Relaxed structures from a DFT study of H2O adsorbed on bare NiSi(010), in the setting Pnma, whose b is the shortest axis

They can include metastable forms and reference structures, such as a clean host or a free molecule. Learned potentials proposed many of the starting structures, and made any amorphous part.

A slab (H2Ni40OSi40), relaxed in r2SCAN+rVV10 with the first 32 atoms held:
83
Lattice="10.1792 0 0 0 11.0949 0 0 0 24" pbc="T T F"
Si 4.181 0.468 5
Si 9.271 0.468 5
Si 1.636 2.305 5
Si 6.726 2.305 5
Ni 5.048 3.819 5
Ni 10.138 3.819 5
Ni 2.503 4.502 5
Ni 7.593 4.502 5
Si 4.181 6.016 5
Si 9.271 6.016 5
Si 1.636 7.853 5
Si 6.726 7.853 5
Ni 5.048 9.367 5
Ni 10.138 9.367 5
Ni 2.503 10.049 5
Ni 7.593 10.049 5
Ni 2.586 1.046 6.674
Ni 7.676 1.046 6.674
Ni 0.041 1.728 6.674
Ni 5.131 1.728 6.674
Si 3.453 3.242 6.674
Si 8.543 3.242 6.674
Si 0.908 5.079 6.674
Si 5.998 5.079 6.674
Ni 2.586 6.593 6.674
Ni 7.676 6.593 6.674
Ni 0.041 7.276 6.674
Ni 5.131 7.276 6.674
Si 3.453 8.79 6.674
Si 8.543 8.79 6.674
Si 0.908 10.627 6.674
Si 5.998 10.627 6.674
Si 4.18 5.865 8.206
Si 9.275 5.858 8.204
Si 1.641 8.006 8.209
Si 6.715 8.011 8.207
Ni 2.471 4.417 8.336
Si 4.157 0.565 8.415
Si 9.27 0.561 8.423
Si 1.623 2.213 8.418
Si 6.713 2.214 8.417
Ni 5.03 3.735 8.379
Ni 10.121 3.73 8.361
Ni 7.565 4.41 8.361
Ni 5.004 9.467 8.377
Ni 10.116 9.457 8.362
Ni 2.483 10.134 8.363
Ni 7.581 10.141 8.358
Ni 7.676 6.611 9.645
Ni 2.584 6.609 9.654
Ni 0.044 7.246 9.652
Ni 5.107 7.273 9.657
Si 0.9 5.132 9.929
Si 5.97 5.17 9.92
Si 8.518 8.71 9.909
Si 3.374 8.735 9.988
Ni 2.551 1.11 10.229
Ni 7.646 1.096 10.224
Ni 0.02 1.667 10.239
Ni 5.084 1.689 10.217
Si 3.446 3.329 10.16
Si 8.602 3.312 10.169
Si 0.993 10.521 10.191
Si 6.066 10.552 10.153
Ni 7.562 4.927 11.517
Ni 10.09 8.921 11.515
Ni 5.036 8.956 11.513
Si 4.15 0 11.556
Si 9.232 0.015 11.613
Si 6.683 2.755 11.599
Ni 4.968 4.161 11.584
Ni 10.081 4.166 11.621
Ni 2.465 4.943 11.563
Si 4.284 6.391 11.606
Si 9.366 6.388 11.604
Si 1.696 7.414 11.601
Si 6.822 7.462 11.601
Ni 7.533 9.683 11.613
Si 1.612 2.733 11.713
Ni 2.42 9.653 11.779
H 1.885 0.257 13.643
O 1.872 10.384 13.691
H 0.934 10.155 13.784

A slab (H2Ni40OSi40), relaxed in r2SCAN+rVV10 with the first 32 atoms held:
83
Lattice="10.1792 0 0 0 11.0949 0 0 0 24" pbc="T T F"
Si 4.181 0.468 5
Si 9.271 0.468 5
Si 1.636 2.305 5
Si 6.726 2.305 5
Ni 5.048 3.819 5
Ni 10.138 3.819 5
Ni 2.503 4.502 5
Ni 7.593 4.502 5
Si 4.181 6.016 5
Si 9.271 6.016 5
Si 1.636 7.853 5
Si 6.726 7.853 5
Ni 5.048 9.367 5
Ni 10.138 9.367 5
Ni 2.503 10.049 5
Ni 7.593 10.049 5
Ni 2.586 1.046 6.674
Ni 7.676 1.046 6.674
Ni 0.041 1.728 6.674
Ni 5.131 1.728 6.674
Si 3.453 3.242 6.674
Si 8.543 3.242 6.674
Si 0.908 5.079 6.674
Si 5.998 5.079 6.674
Ni 2.586 6.593 6.674
Ni 7.676 6.593 6.674
Ni 0.041 7.276 6.674
Ni 5.131 7.276 6.674
Si 3.453 8.79 6.674
Si 8.543 8.79 6.674
Si 0.908 10.627 6.674
Si 5.998 10.627 6.674
Si 4.179 5.862 8.207
Si 9.273 5.853 8.203
Si 1.637 8.01 8.209
Si 6.722 8.003 8.204
Ni 2.473 4.414 8.345
Ni 5.015 9.46 8.347
Si 4.165 0.569 8.423
Si 9.248 0.558 8.398
Si 1.634 2.219 8.415
Si 6.713 2.207 8.433
Ni 5.026 3.731 8.38
Ni 10.121 3.729 8.36
Ni 7.561 4.407 8.351
Ni 10.109 9.467 8.386
Ni 2.485 10.142 8.37
Ni 7.572 10.138 8.387
Ni 7.674 6.595 9.649
Ni 0.045 7.243 9.649
Ni 2.586 6.613 9.655
Ni 5.13 7.258 9.652
Si 0.901 5.134 9.929
Si 5.974 5.148 9.925
Si 3.431 8.717 9.923
Si 8.509 8.684 9.913
Ni 2.545 1.109 10.235
Ni 0.005 1.697 10.156
Ni 5.079 1.685 10.241
Si 3.442 3.322 10.179
Si 8.583 3.326 10.166
Si 0.943 10.582 10.183
Si 6.016 10.566 10.161
Ni 7.636 1.107 10.27
Ni 7.557 4.927 11.538
Ni 5.021 8.95 11.521
Ni 10.094 8.95 11.494
Si 4.126 0.029 11.644
Si 9.212 0.034 11.605
Si 6.677 2.75 11.637
Ni 4.966 4.16 11.597
Ni 10.075 4.169 11.617
Ni 2.465 4.957 11.562
Si 4.284 6.394 11.6
Si 9.373 6.388 11.604
Si 1.714 7.472 11.601
Si 6.81 7.455 11.604
Ni 2.429 9.693 11.611
Ni 7.513 9.685 11.593
Si 1.61 2.756 11.724
H 0.173 1.57 13.084
O 9.757 0.774 13.266
H 0.101 0.122 13.762

A slab (H2Ni40OSi40), relaxed in rev-vdW-DF2 with the first 32 atoms held:
83
Lattice="10.2708 0 0 0 11.1947 0 0 0 24.216" pbc="T T F"
Si 4.219 0.472 5.045
Si 9.354 0.472 5.045
Si 1.651 2.326 5.045
Si 6.787 2.326 5.045
Ni 5.093 3.853 5.045
Ni 10.229 3.853 5.045
Ni 2.526 4.543 5.045
Ni 7.661 4.543 5.045
Si 4.219 6.07 5.045
Si 9.354 6.07 5.045
Si 1.651 7.924 5.045
Si 6.787 7.924 5.045
Ni 5.093 9.451 5.045
Ni 10.229 9.451 5.045
Ni 2.526 10.139 5.045
Ni 7.661 10.139 5.045
Ni 2.609 1.055 6.734
Ni 7.745 1.055 6.734
Ni 0.041 1.744 6.734
Ni 5.177 1.744 6.734
Si 3.484 3.271 6.734
Si 8.62 3.271 6.734
Si 0.916 5.125 6.734
Si 6.052 5.125 6.734
Ni 2.609 6.652 6.734
Ni 7.745 6.652 6.734
Ni 0.041 7.341 6.734
Ni 5.177 7.341 6.734
Si 3.484 8.869 6.734
Si 8.62 8.869 6.734
Si 0.916 10.723 6.734
Si 6.052 10.723 6.734
Si 4.202 0.5 8.436
Si 1.619 2.291 8.434
Si 6.763 2.295 8.433
Ni 5.078 3.821 8.411
Ni 10.215 3.827 8.434
Ni 7.642 4.516 8.4
Si 4.204 6.021 8.375
Si 9.335 6.033 8.368
Si 1.635 7.976 8.368
Si 6.767 7.971 8.367
Ni 5.077 9.478 8.41
Ni 10.211 9.486 8.414
Ni 2.512 10.17 8.419
Ni 7.648 10.168 8.415
Si 9.339 0.509 8.45
Ni 2.508 4.502 8.454
Ni 2.606 6.685 9.988
Ni 7.736 6.672 9.975
Ni 5.178 7.314 9.993
Ni 0.028 7.35 9.988
Si 8.617 3.284 10.132
Si 6.059 5.139 10.063
Si 0.888 5.199 10.055
Si 3.501 8.848 10.067
Si 8.613 8.858 10.068
Si 6.069 10.697 10.146
Ni 2.588 1.077 10.154
Ni 7.722 1.082 10.164
Ni 0.015 1.706 10.22
Ni 5.171 1.703 10.17
Si 3.53 3.261 10.162
Si 0.936 10.697 10.158
Ni 10.147 4.011 11.64
Ni 7.633 4.649 11.636
Ni 2.486 4.672 11.573
Ni 5.084 9.315 11.64
Si 4.247 0.246 11.749
Si 1.601 2.579 11.669
Ni 5.063 3.956 11.674
Si 4.251 6.105 11.722
Si 1.682 7.898 11.719
Si 6.843 7.855 11.739
Ni 10.185 9.347 11.656
Ni 2.502 10.034 11.665
Ni 7.609 10.027 11.674
Si 9.317 0.282 11.759
Si 6.784 2.504 11.765
Si 9.351 6.173 11.756
H 2.614 1.025 13.255
O 1.986 1.81 13.41
H 2.463 2.474 13.954

A slab (H2Ni40OSi40), relaxed in vdW-DF2 with the first 32 atoms held:
83
Lattice="10.5823 0 0 0 11.5342 0 0 0 24.9504" pbc="T T F"
Si 4.347 0.486 5.198
Si 9.638 0.486 5.198
Si 1.701 2.396 5.198
Si 6.992 2.396 5.198
Ni 5.248 3.97 5.198
Ni 10.54 3.97 5.198
Ni 2.602 4.68 5.198
Ni 7.894 4.68 5.198
Si 4.347 6.254 5.198
Si 9.638 6.254 5.198
Si 1.701 8.164 5.198
Si 6.992 8.164 5.198
Ni 5.248 9.738 5.198
Ni 10.54 9.738 5.198
Ni 2.602 10.447 5.198
Ni 7.894 10.447 5.198
Ni 2.688 1.087 6.938
Ni 7.98 1.087 6.938
Ni 0.043 1.796 6.938
Ni 5.334 1.796 6.938
Si 3.59 3.37 6.938
Si 8.881 3.37 6.938
Si 0.944 5.28 6.938
Si 6.236 5.28 6.938
Ni 2.688 6.854 6.938
Ni 7.98 6.854 6.938
Ni 0.043 7.564 6.938
Ni 5.334 7.564 6.938
Si 3.59 9.138 6.938
Si 8.881 9.138 6.938
Si 0.944 11.048 6.938
Si 6.236 11.048 6.938
Si 1.655 2.402 8.646
Si 6.959 2.407 8.647
Si 4.312 6.218 8.638
Si 9.598 6.234 8.637
Si 1.666 8.199 8.635
Si 6.956 8.197 8.633
Si 4.316 0.473 8.653
Si 9.61 0.48 8.669
Ni 5.253 3.986 8.651
Ni 10.543 3.993 8.677
Ni 2.606 4.63 8.708
Ni 7.894 4.646 8.65
Ni 5.251 9.773 8.662
Ni 10.543 9.778 8.665
Ni 2.607 10.43 8.666
Ni 7.898 10.428 8.663
Ni 7.945 6.909 10.341
Ni 2.653 1.138 10.398
Ni 7.944 1.139 10.398
Ni 5.319 1.733 10.397
Si 3.661 3.315 10.424
Si 8.88 3.328 10.393
Si 6.262 5.32 10.378
Si 0.925 5.378 10.368
Ni 2.657 6.913 10.354
Ni 0.004 7.544 10.35
Ni 5.306 7.504 10.35
Si 3.62 9.087 10.378
Si 8.894 9.105 10.384
Si 0.972 11.076 10.419
Si 6.257 11.081 10.412
Ni 10.577 1.728 10.464
Ni 2.576 4.713 11.844
Si 1.638 2.622 11.944
Ni 5.246 4.021 11.946
Ni 10.471 4.064 11.897
Ni 7.876 4.677 11.919
Ni 5.242 9.709 11.912
Ni 10.509 9.746 11.934
Ni 2.6 10.395 11.924
Ni 7.857 10.388 11.939
Si 4.364 0.309 12.072
Si 9.579 0.339 12.1
Si 6.983 2.529 12.103
Si 4.342 6.159 12.057
Si 9.601 6.206 12.092
Si 6.995 8.234 12.064
Si 1.687 8.274 12.056
H 2.662 1.117 13.809
O 1.961 1.818 13.871
H 2.302 2.518 14.462

A slab (H2Ni40OSi40), relaxed in RPBE with the first 32 atoms held:
83
Lattice="10.3644 0 0 0 11.2968 0 0 0 24.4368" pbc="T T F"
Si 4.257 0.476 5.091
Si 9.44 0.476 5.091
Si 1.666 2.347 5.091
Si 6.848 2.347 5.091
Ni 5.14 3.889 5.091
Ni 10.322 3.889 5.091
Ni 2.549 4.584 5.091
Ni 7.731 4.584 5.091
Si 4.257 6.125 5.091
Si 9.44 6.125 5.091
Si 1.666 7.996 5.091
Si 6.848 7.996 5.091
Ni 5.14 9.537 5.091
Ni 10.322 9.537 5.091
Ni 2.549 10.232 5.091
Ni 7.731 10.232 5.091
Ni 2.633 1.065 6.795
Ni 7.816 1.065 6.795
Ni 0.042 1.759 6.795
Ni 5.224 1.759 6.795
Si 3.516 3.301 6.795
Si 8.699 3.301 6.795
Si 0.924 5.171 6.795
Si 6.107 5.171 6.795
Ni 2.633 6.713 6.795
Ni 7.816 6.713 6.795
Ni 0.042 7.408 6.795
Ni 5.224 7.408 6.795
Si 3.516 8.95 6.795
Si 8.699 8.95 6.795
Si 0.924 10.82 6.795
Si 6.107 10.82 6.795
Si 4.254 5.944 8.34
Si 9.434 5.947 8.334
Si 1.667 8.182 8.335
Si 6.843 8.176 8.336
Ni 5.119 3.783 8.526
Ni 10.298 3.783 8.543
Ni 2.515 4.464 8.539
Ni 7.692 4.47 8.504
Ni 5.103 9.644 8.496
Ni 10.285 9.65 8.506
Ni 2.528 10.337 8.517
Ni 7.705 10.337 8.539
Si 4.249 0.58 8.571
Si 9.424 0.59 8.587
Si 1.641 2.24 8.554
Si 6.829 2.231 8.577
Ni 2.633 6.749 9.786
Ni 7.808 6.735 9.781
Ni 0.035 7.4 9.776
Ni 5.219 7.386 9.789
Si 0.89 5.283 10.077
Si 6.081 5.253 10.085
Si 3.505 8.888 10.091
Si 8.671 8.87 10.087
Ni 2.59 1.103 10.368
Ni 7.758 1.113 10.44
Ni 5.176 1.691 10.434
Si 3.561 3.361 10.376
Si 8.729 3.373 10.358
Si 0.973 10.723 10.36
Si 6.1 10.731 10.371
Ni 10.361 1.692 10.465
Ni 2.506 5.042 11.702
Ni 7.702 5.043 11.72
Ni 10.286 9.067 11.737
Si 1.604 2.822 11.787
Si 6.787 2.826 11.817
Ni 5.067 4.286 11.826
Ni 10.246 4.291 11.811
Si 4.347 6.541 11.795
Si 9.534 6.552 11.787
Si 1.776 7.586 11.799
Si 6.954 7.583 11.785
Ni 5.095 9.048 11.764
Ni 2.484 9.839 11.831
Ni 7.644 9.85 11.808
Si 9.379 11.284 11.808
Si 4.216 11.292 11.9
H 2.759 1.292 13.396
O 2.168 2.078 13.59
H 2.739 2.753 14.012
